Relaxed point defects in Hg3CdTe4 (P-43m)

Each is one defect in a periodic cell, named by the atoms that it adds and removes. Nearby atoms may have rearranged, and its site needn't be the most stable one. Unless it was free, the lattice is the bulk crystal's, which may come from another functional.

Cd in place of one Te atom (Cd7Hg18Te23, charge -3, atomic moments summing to 0.6 μB), loosely relaxed in r2SCAN+rVV10:
48
Lattice="6.5247 -6.5247 6.5247 6.5247 -6.5247 -6.5247 6.5247 13.0494 0" pbc="T T T"
Te 11.437 4.911 -4.823
Hg 8.445 -6.789 -4.441
Cd 9.778 -4.203 -4.138
Hg 7.091 -3.72 -3.736
Hg 9.754 -0.123 -3.201
Hg 6.479 3.07 -3.17
Hg 13.086 -3.051 -3.066
Hg 9.843 6.591 -3.121
Hg 13.177 3.39 -3.049
Te 11.344 -4.87 -1.693
Te 5.079 -4.807 -1.682
Te 1.773 -1.699 -1.701
Te 11.42 1.64 -1.627
Te 8.125 4.904 -1.624
Te 8.362 -8.039 -1.543
Te 8.007 -1.535 -1.514
Te 14.817 -1.513 -1.534
Te 4.74 1.858 -1.374
Hg 1.73 2.179 -0.179
Cd 12.984 -6.568 -0.091
Cd 6.579 -6.514 0.011
Hg 9.783 -3.146 -0.03
Cd 13.04 0.025 0.041
Hg 9.797 3.296 0.01
Hg 9.91 -9.721 0.084
Hg 16.359 -3.311 0.116
Hg 3.547 -3.189 0.06
Cd 6.389 0.091 0.094
Cd 6.483 6.509 0.056
Te 14.641 -4.955 1.626
Te 14.735 1.624 1.643
Te 4.809 4.798 1.607
Te 8.098 8.286 1.577
Te 8.242 -4.887 1.678
Te 11.466 -1.613 1.701
Te 8.081 1.787 1.672
Te 11.418 4.939 1.659
Te 11.609 -8.205 1.76
Te 4.85 -1.475 1.875
Hg 6.723 -3.058 3.232
Hg 9.688 0.06 3.18
Hg 9.772 6.728 3.201
Hg 10.045 -6.427 3.315
Hg 13.084 3.265 3.257
Te 4.958 -4.847 4.865
Te 11.422 1.636 4.887
Te 8.349 -1.557 5.016
Cd 13.105 6.43 6.444

One Hg vacancy (Cd12Hg35Te48, charge -2), relaxed in r2SCAN+rVV10:
95
Lattice="6.5247 13.0494 6.5247 6.5247 6.5247 -13.0494 -6.5247 13.0494 -6.5247" pbc="T T T"
Te 1.383 21.401 -17.751
Hg 3.258 13.066 -16.307
Hg 0.001 16.378 -16.318
Te 4.909 14.655 -14.652
Te 1.636 17.997 -14.701
Te 4.822 21.193 -14.68
Te 4.859 27.686 -14.696
Hg 3.123 22.991 -13.199
Hg -3.256 16.317 -13.055
Hg 3.223 16.332 -13.085
Cd -0.091 19.638 -13.127
Cd 6.485 19.58 -13.071
Cd 6.51 26.091 -13.05
Cd 6.44 12.957 -12.967
Hg 3.397 9.969 -12.926
Te 1.632 21.208 -11.484
Te 4.86 24.438 -11.461
Te 1.651 14.649 -11.417
Te 4.891 17.924 -11.419
Te -1.617 17.955 -11.437
Te 8.136 27.727 -11.423
Te 5.166 11.203 -11.197
Hg 3.391 12.928 -9.964
Hg 0.105 9.792 -9.787
Hg -3.255 13.051 -9.785
Hg 6.52 16.245 -9.787
Hg 0.006 16.301 -9.793
Hg 3.236 19.594 -9.823
Hg 6.518 22.849 -9.797
Hg 3.275 26.104 -9.807
Hg 9.81 19.605 -9.749
Hg 3.392 6.659 -9.633
Hg 9.652 12.911 -9.627
Te 5.159 8.349 -8.354
Te 7.877 11.199 -8.388
Te 1.706 11.429 -8.158
Te 4.891 14.613 -8.162
Te 8.148 17.931 -8.165
Te 4.899 21.191 -8.153
Te 1.625 24.46 -8.182
Te 4.911 27.729 -8.17
Te -1.642 14.684 -8.132
Te 1.631 17.947 -8.149
Te 11.426 21.214 -8.1
Te 8.177 24.452 -8.14
Hg 3.393 9.634 -6.663
Cd 0.017 13.014 -6.552
Cd 6.624 12.953 -6.615
Hg -3.253 9.787 -6.523
Hg 3.281 16.267 -6.549
Hg 9.82 16.326 -6.509
Cd -0.036 19.548 -6.506
Cd 6.567 19.593 -6.499
Hg 3.268 22.851 -6.528
Cd 6.53 26.094 -6.534
Cd -6.428 13.118 -6.447
Hg -3.38 16.144 -6.413
Te 4.891 11.411 -4.955
Te 1.65 8.174 -4.944
Te -1.644 11.432 -4.883
Te 8.148 14.649 -4.937
Te 1.603 14.682 -4.895
Te -1.708 17.943 -4.901
Te 4.893 17.946 -4.905
Te 11.412 17.99 -4.896
Te 1.62 21.203 -4.901
Te 8.235 21.209 -4.903
Te 4.915 24.46 -4.883
Hg -3.372 13.169 -3.436
Hg 3.23 6.516 -3.269
Hg 0.002 9.773 -3.268
Hg 6.517 9.774 -3.334
Hg 3.278 13.031 -3.309
Hg -0.101 16.297 -3.275
Hg 6.55 16.31 -3.281
Hg 0.01 3.268 -3.197
Hg 3.261 19.578 -3.245
Hg -0.022 22.829 -3.245
Te 8.187 17.964 -1.66
Te 1.648 4.895 -1.589
Te 4.901 8.151 -1.647
Te 1.632 11.425 -1.636
Te 4.901 14.678 -1.641
Te 1.601 17.929 -1.649
Te 4.917 21.217 -1.642
Te 1.618 24.475 -1.617
Hg 3.234 9.748 0.01
Cd 6.533 13.039 -0.008
Hg 3.259 16.327 -0.004
Cd 6.533 19.562 -0.011
Te 1.632 8.095 1.633
Te 4.883 11.418 1.623
Te 1.624 14.667 1.617
Te 8.148 14.683 1.626
Te 4.907 17.941 1.637
